Relaxed structures from a DFT study of interstitial H in amorphous In-Ga-Zn oxide (In:Ga:Zn = 3:2:1)

They can include metastable forms and reference structures, such as a clean host or a free molecule. Learned potentials proposed many of the starting structures, and made any amorphous part.

A periodic cell (Ga24HIn36O102Zn12, charge -1), relaxed in r2SCAN:
175
Lattice="13.0706 0 0 0 13.0706 0 0 0 13.0706" pbc="T T T"
O 6.883 12.385 0.077
Ga 11.011 2.142 0.195
O 12.095 9.26 0.289
O 10.457 12.128 0.285
Ga 5.433 11.27 0.411
Zn 8.216 2.594 0.715
In 12.31 11.36 0.75
O 8.696 9.226 0.805
O 6.281 1.851 0.863
O 0.644 3.073 0.937
O 3.208 1.354 0.991
O 10.325 3.712 0.983
O 4.51 4.05 1.075
Ga 7.855 5.893 1.087
Zn 4.529 5.989 1.105
Zn 0.596 8.283 1.114
O 3.789 11.754 1.123
In 10.462 8.115 1.288
O 6.401 6.878 1.446
O 5.887 9.775 1.414
O 7.668 4.178 1.622
Ga 0.059 5.317 1.597
O 0.946 12.258 1.616
Ga 7.109 0.207 1.727
O 11.499 1.194 1.676
In 2.609 3.41 1.709
O 9.623 6.126 1.724
In 3.759 9.471 2.033
O 8.305 11.729 2.051
O 1.799 5.362 2.207
O 12.377 7.076 2.168
Ga 4.057 0.375 2.35
O 8.5 1.322 2.274
O 1.648 9.354 2.309
In 10.058 12.826 2.361
In 6 3.37 2.477
O 4.049 7.361 2.494
In 7.735 9.856 2.638
In 12.825 2.301 2.788
Ga 10.284 4.579 2.756
O 11.512 11.246 2.79
O 5.714 12.668 2.818
O 12.194 4.366 2.916
O 4.622 1.998 3.259
O 9.915 8.637 3.316
Ga 1.223 12.371 3.421
O 4.975 4.92 3.548
Zn 2.562 6.603 3.478
O 1.656 2.902 3.608
In 5.918 6.82 3.647
O 2.9 0.02 3.77
O 7.326 8.3 3.85
O 0.003 0.601 4.04
Ga 12.121 7.039 4.045
Ga 11.05 9.933 3.987
O 4.2 10.068 3.984
Ga 1.161 9.45 4.098
Zn 8.813 1.911 4.179
O 9.986 3.45 4.178
O 7.76 5.783 4.187
O 12.489 8.835 4.384
O 9.717 0.158 4.501
O 10.567 6.146 4.5
Ga 8.921 7.223 4.462
O 7.002 2.746 4.553
Zn 0.944 4.394 4.678
O 7.397 10.764 4.739
In 5.42 11.579 4.687
O 2.204 8.124 4.84
O 1.117 11.13 4.769
Zn 2.334 1.565 4.869
Ga 5.472 1.766 4.88
O 0.357 6.208 4.96
Ga 4.307 4.505 5.168
O 2.737 5.432 5.266
In 11.668 12.79 5.301
O 10.655 10.854 5.484
O 3.943 2.69 5.641
Zn 7.473 4.503 5.63
Zn 3.885 8.902 5.631
O 5.374 7.532 5.668
O 5.697 0.264 5.839
O 12.838 3.583 5.988
In 10.843 4.394 5.977
In 6.854 9.037 5.991
O 8.713 8.056 6.095
Ga 1.73 6.814 6.189
In 8.87 11.699 6.151
O 5.633 4.772 6.4
O 5.052 10.339 6.515
O 1.544 1.116 6.577
O 11.398 1.417 6.568
O 8.947 4.511 6.853
Ga 0.034 2.076 7.032
H 7.304 11.637 7.048
O 12.553 11.976 7.009
O 3.197 7.719 7.261
In 1.496 12.083 7.313
O 8.879 0.469 7.366
In 4.799 6.352 7.505
O 11.273 8.24 7.644
In 6.836 0.463 7.711
In 3.96 2.872 7.693
O 0.855 6.677 7.768
In 11.955 10.163 7.789
O 9.781 10.603 8.012
Ga 10.435 1.17 8.093
O 5.906 2.295 8.091
O 11.319 4.967 8.101
In 9.245 8.513 8.056
O 3.393 12.236 8.133
O 7.178 9.066 8.152
Ga 4.789 11.039 8.199
O 3.61 4.793 8.335
O 1.094 9.952 8.266
Zn 12.111 6.71 8.381
O 12.761 2.002 8.848
In 9.262 4.937 8.92
In 1.923 8.008 8.944
O 5.961 12.2 9.003
O 9.922 2.576 9.195
O 2.909 2.329 9.315
O 5.562 6.86 9.341
O 1.064 12.624 9.35
O 4.626 9.649 9.463
O 10.807 0.047 9.647
O 9.021 7.065 9.571
Ga 6.168 8.581 9.574
Ga 6.437 2.983 9.735
O 7.403 4.52 9.717
In 11.879 3.605 9.758
Zn 9.844 11.219 9.831
In 2.98 0.384 9.993
O 11.944 10.412 9.988
O 7.25 1.43 10.241
O 12.706 7.478 10.221
In 2.965 4.292 10.275
In 0.972 10.745 10.339
In 12.727 0.483 10.549
O 2.472 6.403 10.508
In 9.244 1.115 10.661
O 0.679 4.138 10.701
O 10.489 4.769 10.694
O 2.296 9.035 10.756
O 5.201 3.771 10.937
In 6.238 5.749 11.015
O 8.497 12.152 10.964
In 6.357 12.696 11.004
O 9.482 9.565 11.108
Ga 3.884 10.124 11.188
O 2.81 11.631 11.245
Ga 8.722 7.761 11.301
O 6.876 8.203 11.293
In 11.502 8.837 11.27
O 4.593 0.756 11.353
In 0.52 6.104 11.47
O 1.515 1.137 11.596
O 5.519 10.838 11.696
O 12.106 2.198 11.766
Ga 3.057 7.522 11.964
O 0.201 11.892 12.028
Ga 0.955 2.84 12.151
O 2.722 3.563 12.259
O 8.06 5.967 12.285
O 4.702 6.57 12.301
O 10.317 7.373 12.322
O 9.366 1.771 12.546
In 4.593 2.434 12.6
In 10.312 5.269 12.621
O 3.898 9.025 12.82
In 8.793 11.044 12.782
O 12.396 5.4 13.006
O 1.559 7.173 12.98
In 2.151 12.729 13.014
Zn 5.902 8.275 13.066

A periodic cell (Ga24HIn36O102Zn12, charge -1), relaxed in HSE06:
175
Lattice="13.0706 0 0 0 13.0706 0 0 0 13.0706" pbc="T T T"
O 6.889 12.365 0.093
Ga 11.004 2.137 0.187
O 12.084 9.258 0.288
O 10.439 12.124 0.296
Ga 5.424 11.268 0.406
Zn 8.172 2.554 0.68
In 12.293 11.36 0.726
O 8.71 9.253 0.82
O 6.249 1.838 0.866
O 0.663 3.039 0.931
O 10.319 3.72 0.939
O 3.198 1.361 0.985
O 4.476 4.045 1.086
Ga 7.855 5.873 1.068
Zn 4.54 5.984 1.103
Zn 0.589 8.286 1.103
O 3.796 11.777 1.118
In 10.448 8.112 1.294
O 6.409 6.863 1.446
O 5.88 9.775 1.409
O 7.645 4.158 1.586
Ga 0.045 5.337 1.615
O 0.94 12.237 1.582
Ga 7.102 0.186 1.743
O 11.472 1.215 1.683
In 2.594 3.401 1.726
O 9.614 6.11 1.729
In 3.779 9.446 2.045
O 8.296 11.731 2.095
O 1.788 5.354 2.201
O 12.364 7.077 2.176
Ga 4.049 0.383 2.34
O 8.487 1.313 2.261
O 1.682 9.309 2.303
In 10.054 12.823 2.365
In 5.984 3.366 2.461
O 4.065 7.347 2.512
In 7.723 9.856 2.631
Ga 10.27 4.531 2.694
In 12.831 2.29 2.768
O 11.499 11.235 2.755
O 5.703 12.694 2.845
O 12.171 4.346 2.891
O 4.602 2.015 3.256
O 9.939 8.619 3.316
Ga 1.212 12.375 3.387
Zn 2.556 6.596 3.479
O 1.632 2.907 3.62
O 5.011 4.917 3.565
O 2.872 0.048 3.741
In 5.94 6.82 3.65
O 7.338 8.306 3.841
O 13.045 0.586 4.002
Ga 11.059 9.937 3.968
O 4.227 10.07 3.976
Ga 12.119 7.056 4.057
Ga 1.174 9.444 4.081
Zn 8.817 1.922 4.155
O 9.944 3.5 4.17
O 7.763 5.804 4.222
O 12.501 8.848 4.37
O 9.74 0.182 4.489
Ga 8.932 7.235 4.479
O 6.991 2.738 4.551
O 10.588 6.197 4.592
Zn 0.914 4.387 4.704
O 1.134 11.125 4.709
In 5.437 11.571 4.686
O 7.392 10.754 4.751
Zn 2.332 1.565 4.879
Ga 5.462 1.763 4.86
O 0.394 6.225 4.917
O 2.219 8.137 4.851
Ga 4.303 4.498 5.162
O 2.74 5.425 5.271
In 11.679 12.78 5.298
O 10.634 10.876 5.439
Zn 7.466 4.496 5.634
Zn 3.902 8.906 5.627
O 3.956 2.687 5.666
O 5.395 7.536 5.677
O 5.684 0.265 5.824
O 12.776 3.587 5.995
In 10.81 4.446 5.971
In 6.856 9.044 6
O 8.707 8.083 6.099
In 8.879 11.688 6.146
Ga 1.745 6.823 6.182
O 5.605 4.756 6.426
O 1.483 1.098 6.549
O 5.053 10.353 6.522
O 11.407 1.352 6.604
O 8.938 4.517 6.87
Ga 0.007 2.084 7.039
H 7.306 11.618 7.031
O 12.586 11.892 6.954
O 3.212 7.71 7.267
In 1.489 12.114 7.338
O 8.865 0.447 7.366
In 4.813 6.368 7.512
In 6.826 0.438 7.66
In 4.095 2.946 7.71
O 11.276 8.244 7.66
O 0.857 6.718 7.754
In 11.982 10.141 7.827
In 9.254 8.52 8.047
O 9.805 10.597 8.008
Ga 10.41 1.148 8.102
O 5.988 2.279 8.137
O 11.303 4.975 8.117
O 7.192 9.078 8.153
Ga 4.787 11.054 8.205
O 3.38 12.234 8.15
O 1.106 9.947 8.304
O 3.635 4.822 8.362
Zn 12.118 6.712 8.395
O 12.773 2.025 8.858
In 9.256 4.953 8.926
In 1.943 8.014 8.937
O 5.965 12.226 8.995
O 9.915 2.545 9.205
O 2.97 2.336 9.262
O 5.596 6.874 9.333
O 1.055 12.635 9.357
O 4.644 9.667 9.469
O 9.034 7.078 9.564
Ga 6.183 8.598 9.574
O 10.809 0.04 9.657
O 7.408 4.531 9.724
Ga 6.48 2.976 9.791
In 11.863 3.604 9.755
Zn 9.839 11.204 9.832
In 2.973 0.409 9.988
O 11.964 10.383 10.006
In 2.945 4.279 10.258
O 12.674 7.442 10.257
In 0.978 10.753 10.345
O 7.252 1.46 10.402
In 12.724 0.489 10.55
O 2.467 6.399 10.506
In 9.247 1.093 10.675
O 0.662 4.138 10.706
O 10.462 4.731 10.7
O 2.31 9.03 10.747
O 5.219 3.774 10.953
In 6.226 5.748 11.005
O 8.488 12.138 10.963
In 6.347 12.706 11.008
O 9.497 9.559 11.12
Ga 3.88 10.134 11.188
O 2.795 11.633 11.245
O 4.575 0.756 11.35
Ga 8.718 7.761 11.293
O 6.887 8.237 11.289
In 11.499 8.822 11.281
In 0.537 6.097 11.48
O 1.518 1.134 11.584
O 5.503 10.866 11.693
O 12.113 2.184 11.772
Ga 3.059 7.528 11.954
O 0.183 11.903 12.014
Ga 0.958 2.833 12.145
O 2.724 3.552 12.22
O 8.043 5.981 12.271
O 4.706 6.579 12.296
O 10.299 7.372 12.338
O 9.373 1.757 12.545
In 4.576 2.432 12.595
In 10.333 5.283 12.605
O 3.905 9.029 12.813
In 8.793 11.046 12.777
O 12.407 5.404 13.013
O 1.564 7.181 12.969
In 2.151 12.734 13.005
Zn 5.901 8.266 13.057

A periodic cell (Ga24HIn36O102Zn12, charge -1), relaxed in r2SCAN:
175
Lattice="13.0706 0 0 0 13.0706 0 0 0 13.0706" pbc="T T T"
O 6.992 12.287 0.101
Ga 10.984 2.185 0.223
O 12.082 9.234 0.246
Ga 5.466 11.249 0.336
O 10.386 12.047 0.317
Zn 8.106 2.489 0.562
O 8.715 9.232 0.703
In 12.267 11.308 0.788
O 6.226 1.76 0.856
O 3.189 1.317 0.954
O 0.674 3.131 0.951
O 4.513 4.034 1.022
Ga 7.826 5.864 1.021
O 10.394 3.748 1.054
Zn 4.489 5.974 1.088
Zn 0.602 8.265 1.086
O 3.836 11.72 1.114
In 10.468 8.101 1.241
O 5.881 9.737 1.334
O 7.611 4.122 1.428
O 6.397 6.875 1.427
Ga 0.114 5.234 1.528
O 11.518 1.15 1.636
O 9.584 6.143 1.643
O 0.915 12.218 1.635
Ga 7.108 0.133 1.762
In 2.662 3.37 1.758
In 3.755 9.477 2.002
O 1.856 5.358 2.143
O 12.372 7.047 2.065
O 8.505 1.303 2.189
Ga 4.041 0.368 2.326
O 1.635 9.351 2.304
In 5.999 3.361 2.426
O 8.238 11.728 2.363
In 10.032 12.809 2.355
O 4.024 7.37 2.454
In 7.76 9.777 2.506
In 12.809 2.299 2.754
Ga 10.352 4.683 2.841
O 11.502 11.272 2.808
O 12.266 4.375 2.936
O 5.691 12.735 2.886
O 4.501 2.058 3.18
O 9.855 8.723 3.263
Ga 1.157 12.376 3.44
O 4.998 4.927 3.503
Zn 2.518 6.638 3.454
O 1.639 2.886 3.596
In 5.9 6.847 3.609
O 2.851 13.069 3.716
Ga 12.136 7.027 3.938
O 7.283 8.374 3.859
O 4.238 10.031 3.942
Ga 11.031 9.966 4.002
O 13.06 0.644 4.064
Zn 8.774 1.947 4.064
O 7.759 5.801 4.118
Ga 1.129 9.475 4.098
O 10.037 3.417 4.173
O 10.544 6.165 4.273
O 12.454 8.827 4.315
O 6.942 2.705 4.447
Ga 8.924 7.24 4.404
O 9.713 0.232 4.508
Zn 0.977 4.438 4.581
O 0.487 6.288 4.744
In 5.381 11.55 4.693
Zn 2.398 1.561 4.814
Ga 5.391 1.745 4.778
O 1.016 11.15 4.809
O 2.213 8.206 4.857
O 7.358 10.806 5.099
Ga 4.358 4.543 5.15
O 2.794 5.485 5.228
In 11.609 12.957 5.342
O 10.748 10.904 5.532
O 3.937 2.752 5.592
Zn 7.513 4.538 5.589
O 5.34 7.505 5.646
Zn 3.875 8.907 5.64
O 5.237 0.255 5.777
In 6.82 8.968 6.022
O 13.053 3.813 6.111
In 10.877 3.959 6.123
Ga 1.752 6.83 6.132
O 8.692 7.964 6.082
In 8.874 11.715 6.206
O 5.703 4.795 6.364
O 11.502 1.763 6.484
O 4.978 10.321 6.529
O 1.668 1.174 6.591
O 8.955 4.338 6.841
H 9.2 1.04 7.013
Ga 0.227 2.237 6.998
O 12.379 12.308 7.197
O 3.187 7.684 7.274
In 6.727 0.428 7.39
In 1.416 12.152 7.371
O 9.561 0.269 7.477
In 4.777 6.3 7.503
In 3.83 2.732 7.649
O 11.255 8.29 7.625
O 0.783 6.734 7.654
In 11.883 10.253 7.681
In 9.228 8.479 8.035
O 9.682 10.601 7.973
O 11.3 4.913 8.147
O 7.173 9.055 8.142
O 0.998 10.054 8.123
O 5.754 2.157 8.153
Ga 4.74 11.053 8.192
O 3.329 12.23 8.215
Ga 11.121 1.044 8.262
O 3.604 4.706 8.265
Zn 12.051 6.693 8.284
O 12.77 1.951 8.784
In 9.24 4.884 8.911
In 1.849 8.007 8.881
O 6.042 12.162 8.854
O 10.085 2.444 9.12
O 2.773 2.309 9.308
O 5.544 6.854 9.329
O 4.605 9.645 9.444
O 1.001 12.65 9.427
O 9.021 7.016 9.532
O 7.344 4.483 9.614
Ga 6.144 8.582 9.556
Ga 6.37 2.942 9.698
In 11.865 3.571 9.82
Zn 9.893 11.222 9.795
O 11.921 10.375 9.926
O 10.946 13.054 9.868
In 2.937 0.382 10.033
O 12.703 7.449 10.145
In 2.969 4.276 10.225
In 0.935 10.727 10.294
O 2.475 6.4 10.443
O 7.231 1.55 10.487
In 9.248 1.147 10.564
O 0.673 4.125 10.661
O 10.368 4.636 10.737
O 2.239 9.051 10.654
In 12.752 0.393 10.837
O 8.492 12.173 10.845
O 5.153 3.773 10.9
In 6.367 12.717 10.871
In 6.215 5.704 10.967
O 9.476 9.537 11.023
Ga 3.863 10.137 11.139
In 11.495 8.798 11.212
O 4.591 0.741 11.308
Ga 8.698 7.714 11.262
O 6.876 8.259 11.258
O 2.768 11.615 11.264
In 0.533 6.104 11.416
O 5.501 10.907 11.615
O 1.513 1.113 11.698
O 12.14 2.233 11.814
Ga 3.066 7.509 11.898
O 0.201 11.785 12.086
Ga 0.972 2.864 12.165
O 2.723 3.562 12.211
O 8.01 5.998 12.213
O 4.699 6.562 12.277
O 10.315 7.348 12.261
O 9.406 1.794 12.481
In 4.578 2.412 12.566
In 10.325 5.252 12.643
In 8.79 11.001 12.608
O 3.888 9.03 12.722
O 12.424 5.37 12.944
O 1.564 7.193 12.914
Zn 5.883 8.228 13.008
In 2.159 12.659 13.062

A periodic cell (Ga24HIn36O102Zn12, charge -1), relaxed in HSE06:
175
Lattice="13.0706 0 0 0 13.0706 0 0 0 13.0706" pbc="T T T"
O 7.002 12.263 0.137
Ga 10.98 2.205 0.235
O 12.069 9.233 0.247
Ga 5.46 11.251 0.331
O 10.364 12.047 0.327
Zn 8.065 2.457 0.549
O 8.719 9.255 0.699
In 12.248 11.311 0.771
O 3.181 1.313 0.948
O 6.195 1.749 0.861
O 0.706 3.115 0.961
O 4.476 4.024 1.031
Ga 7.823 5.853 0.981
O 10.412 3.776 1.061
Zn 4.503 5.968 1.077
Zn 0.599 8.261 1.068
O 3.842 11.728 1.113
In 10.452 8.105 1.237
O 5.872 9.736 1.322
O 7.572 4.117 1.381
O 6.403 6.864 1.418
Ga 0.123 5.23 1.542
O 11.499 1.167 1.642
O 9.57 6.145 1.617
O 0.906 12.2 1.613
Ga 7.102 0.109 1.792
In 2.663 3.348 1.811
In 3.775 9.469 2.015
O 12.38 7.034 2.056
O 8.49 1.29 2.18
O 1.857 5.343 2.162
Ga 4.029 0.369 2.324
O 1.667 9.315 2.287
In 5.984 3.359 2.412
O 8.226 11.725 2.43
In 10.025 12.808 2.364
O 4.047 7.369 2.457
In 7.752 9.776 2.477
In 12.815 2.282 2.747
O 11.486 11.263 2.772
O 12.274 4.354 2.938
Ga 10.365 4.694 2.852
O 5.676 12.763 2.917
O 4.471 2.078 3.175
O 9.858 8.727 3.242
Ga 1.137 12.376 3.421
O 5.013 4.93 3.507
Zn 2.543 6.63 3.452
O 1.616 2.879 3.622
In 5.918 6.847 3.597
O 2.819 0.02 3.694
O 7.286 8.387 3.838
Ga 12.138 7.037 3.925
O 4.263 10.042 3.937
O 13.018 0.621 4.039
Zn 8.776 1.96 4.047
Ga 11.026 9.976 3.981
O 7.752 5.82 4.142
Ga 1.133 9.462 4.067
O 10.015 3.453 4.197
O 10.538 6.19 4.223
O 12.452 8.835 4.279
O 6.922 2.698 4.423
Ga 8.924 7.256 4.386
O 9.742 0.265 4.487
Zn 0.931 4.437 4.595
In 5.393 11.55 4.71
Zn 2.386 1.55 4.84
Ga 5.377 1.74 4.755
O 0.461 6.291 4.77
O 2.211 8.199 4.848
O 1.029 11.13 4.758
Ga 4.347 4.541 5.138
O 7.342 10.804 5.149
O 2.785 5.482 5.226
In 11.598 12.958 5.361
O 10.71 10.918 5.494
O 3.941 2.752 5.612
Zn 7.51 4.552 5.607
O 5.355 7.509 5.64
Zn 3.881 8.909 5.623
O 5.232 0.262 5.768
In 6.824 8.963 6.017
O 13.018 3.795 6.128
Ga 1.748 6.834 6.125
O 8.696 7.976 6.063
In 10.857 3.918 6.159
In 8.875 11.692 6.227
O 5.675 4.793 6.373
O 11.489 1.748 6.517
O 4.96 10.327 6.532
O 1.587 1.116 6.562
O 8.958 4.359 6.866
H 9.187 0.972 7.048
Ga 0.214 2.225 7.016
O 12.394 12.235 7.165
O 3.196 7.682 7.264
In 6.747 0.414 7.357
In 1.404 12.155 7.396
O 9.607 0.222 7.488
In 4.791 6.326 7.5
O 11.265 8.281 7.621
In 3.978 2.818 7.668
O 0.799 6.761 7.661
In 11.902 10.227 7.715
In 9.24 8.466 8.008
O 9.701 10.572 7.975
O 7.187 9.044 8.124
O 1.011 10.051 8.146
O 5.85 2.167 8.168
O 11.296 4.904 8.178
Ga 4.729 11.065 8.188
O 3.304 12.219 8.236
Ga 11.098 1.065 8.3
O 3.638 4.745 8.296
Zn 12.069 6.687 8.299
O 12.752 1.96 8.801
O 6.023 12.188 8.837
In 9.248 4.905 8.936
In 1.875 8.026 8.866
O 2.817 2.316 9.234
O 10.07 2.43 9.163
O 5.581 6.867 9.315
O 4.624 9.662 9.447
O 0.99 12.66 9.439
O 9.035 7.031 9.522
Ga 6.162 8.6 9.548
O 7.365 4.484 9.633
Ga 6.418 2.933 9.74
In 11.856 3.572 9.845
Zn 9.888 11.21 9.793
O 11.944 10.351 9.938
O 10.949 13.052 9.893
In 2.924 0.408 10.021
In 2.952 4.264 10.208
O 12.673 7.421 10.179
In 0.941 10.736 10.298
O 2.476 6.401 10.436
In 9.252 1.124 10.601
O 7.245 1.546 10.556
O 2.244 9.058 10.634
O 0.665 4.123 10.668
O 10.365 4.631 10.763
O 8.477 12.166 10.844
In 6.35 12.725 10.846
In 12.751 0.393 10.853
O 5.174 3.766 10.904
In 6.2 5.695 10.95
O 9.495 9.542 11.037
Ga 3.864 10.153 11.131
O 6.893 8.32 11.246
In 11.493 8.788 11.22
O 4.584 0.764 11.277
Ga 8.692 7.718 11.252
O 2.758 11.623 11.267
In 0.554 6.101 11.417
O 5.485 10.951 11.61
O 1.514 1.11 11.693
O 12.149 2.228 11.834
Ga 3.074 7.515 11.882
O 0.187 11.788 12.082
Ga 0.982 2.86 12.173
O 2.733 3.544 12.162
O 7.972 6.032 12.182
O 4.705 6.564 12.263
O 10.301 7.349 12.268
O 9.412 1.822 12.486
In 4.56 2.408 12.564
In 8.789 11.004 12.597
In 10.37 5.269 12.656
O 3.904 9.032 12.69
O 12.459 5.361 12.949
O 1.578 7.197 12.898
Zn 5.885 8.223 12.987
In 2.155 12.657 13.061

A periodic cell (Ga24HIn36O102Zn12, charge -1), relaxed in r2SCAN:
175
Lattice="13.0706 0 0 0 13.0706 0 0 0 13.0706" pbc="T T T"
Ga 11.004 2.024 0.21
O 12.1 9.181 0.245
O 7.025 12.239 0.166
Ga 5.475 11.247 0.377
O 10.392 11.855 0.422
Zn 8.102 2.434 0.495
O 10.328 3.689 0.707
O 8.753 9.116 0.667
In 12.326 11.28 0.771
O 6.219 1.715 0.924
O 0.651 3.104 0.948
O 3.211 1.351 0.988
Ga 7.915 5.776 0.987
O 4.572 4.035 1.073
Zn 4.6 5.969 1.136
Zn 0.609 8.257 1.124
O 3.86 11.769 1.128
In 10.51 7.94 1.225
O 5.913 9.714 1.345
O 6.503 6.828 1.444
O 7.803 4.062 1.621
Ga 0.048 5.28 1.605
O 0.966 12.211 1.623
O 11.515 1.14 1.719
In 2.641 3.419 1.703
Ga 7.135 0.083 1.832
O 9.598 6.081 1.751
In 3.783 9.495 2.028
O 1.796 5.354 2.219
O 12.383 7.061 2.187
O 8.507 1.252 2.267
O 1.667 9.356 2.297
Ga 4.084 0.404 2.365
In 7.816 9.688 2.445
In 10.039 12.748 2.369
In 6.07 3.331 2.467
Ga 10.165 4.398 2.463
O 4.095 7.374 2.484
O 8.24 11.66 2.485
In 12.829 2.311 2.783
O 12.084 4.335 2.839
O 11.593 11.259 2.837
O 5.705 12.712 2.957
O 4.593 2.05 3.261
O 9.888 8.639 3.274
Ga 1.245 12.371 3.423
O 5.063 4.939 3.529
Zn 2.575 6.619 3.451
O 1.652 2.921 3.61
In 5.96 6.89 3.644
O 2.903 0.051 3.78
O 9.918 3.467 4.032
O 7.268 8.495 3.958
Ga 11.062 9.919 3.962
O 4.269 10.075 3.965
O 0.063 0.633 4.053
Zn 8.811 1.883 4.135
Ga 12.136 7.026 4.06
Ga 1.158 9.461 4.082
O 7.769 5.899 4.206
O 12.501 8.825 4.369
O 9.786 0.168 4.534
O 6.99 2.723 4.532
Ga 8.961 7.282 4.538
Zn 0.998 4.385 4.715
O 10.603 6.288 4.72
O 2.208 8.13 4.809
O 1.128 11.134 4.773
In 5.441 11.585 4.77
Zn 2.289 1.577 4.895
Ga 5.441 1.758 4.877
O 0.4 6.191 4.925
Ga 4.328 4.506 5.119
O 2.767 5.446 5.254
In 11.737 12.826 5.3
O 7.358 10.936 5.394
Zn 7.423 4.51 5.525
O 10.775 10.829 5.498
O 3.926 2.705 5.648
Zn 3.864 8.909 5.603
O 5.357 7.539 5.687
In 10.823 4.403 5.794
O 5.698 0.305 5.916
O 12.785 3.62 5.982
In 6.819 9.027 6.109
Ga 1.734 6.831 6.179
O 8.671 8.029 6.196
In 9.03 11.766 6.177
O 5.623 4.785 6.383
O 4.917 10.33 6.534
O 1.464 1.182 6.609
O 11.329 1.453 6.612
O 8.947 4.372 6.682
O 12.553 12.059 7.05
Ga 13.025 2.146 7.098
O 8.776 0.431 7.349
O 3.157 7.739 7.251
In 1.498 12.162 7.362
In 4.761 6.361 7.488
In 3.949 2.964 7.705
O 0.797 6.759 7.733
In 11.957 10.214 7.739
In 6.76 0.651 7.786
O 11.241 8.315 7.751
O 9.737 10.69 7.967
Ga 10.306 1.263 8.106
In 9.223 8.572 8.139
O 5.853 2.446 8.182
O 11.187 5.032 8.216
O 7.174 9.127 8.236
Ga 4.736 11.068 8.19
O 3.4 12.331 8.195
O 3.51 4.868 8.313
O 1.077 10.027 8.275
Zn 12.073 6.735 8.379
In 9.1 4.935 8.667
O 6.132 12.056 8.819
O 12.655 2.156 8.905
In 1.897 8.057 8.938
O 9.793 2.703 9.218
O 2.843 2.381 9.295
O 5.46 6.947 9.329
O 1.035 12.695 9.378
O 7.263 4.639 9.496
O 9.045 6.97 9.533
O 4.559 9.697 9.476
Ga 6.108 8.643 9.609
O 10.721 0.19 9.654
Zn 9.904 11.343 9.771
O 7.267 1.249 9.887
Ga 6.526 2.986 9.905
In 11.746 3.737 9.884
In 2.966 0.468 10.035
O 11.878 10.469 9.973
O 12.722 7.475 10.223
In 2.954 4.311 10.281
In 0.916 10.807 10.359
In 12.689 0.573 10.523
O 2.512 6.46 10.51
In 9.146 1.255 10.748
O 0.682 4.174 10.736
O 2.225 9.098 10.761
O 5.125 3.823 10.904
In 6.141 5.779 10.938
O 8.498 12.125 10.913
In 6.392 12.615 10.868
O 9.454 9.459 10.977
In 11.472 8.815 11.217
Ga 3.826 10.176 11.19
O 4.715 0.807 11.258
Ga 8.697 7.649 11.27
O 6.871 8.204 11.279
O 2.79 11.703 11.269
In 0.598 6.152 11.493
O 1.518 1.165 11.617
O 5.505 10.879 11.65
O 7.706 3.073 11.652
H 7.994 3.999 11.663
O 12.106 2.198 11.794
Ga 3.087 7.563 11.976
O 0.148 11.931 12.046
In 10.543 5.082 12.116
Ga 0.966 2.871 12.165
O 7.996 5.892 12.17
O 10.317 7.236 12.229
O 2.738 3.571 12.29
O 4.716 6.608 12.338
In 4.635 2.438 12.599
In 8.811 10.92 12.602
O 9.454 1.27 12.723
O 3.894 9.083 12.79
O 12.434 5.495 13.009
O 1.63 7.183 13.016
In 2.133 12.752 13.043
Zn 5.925 8.214 13.056
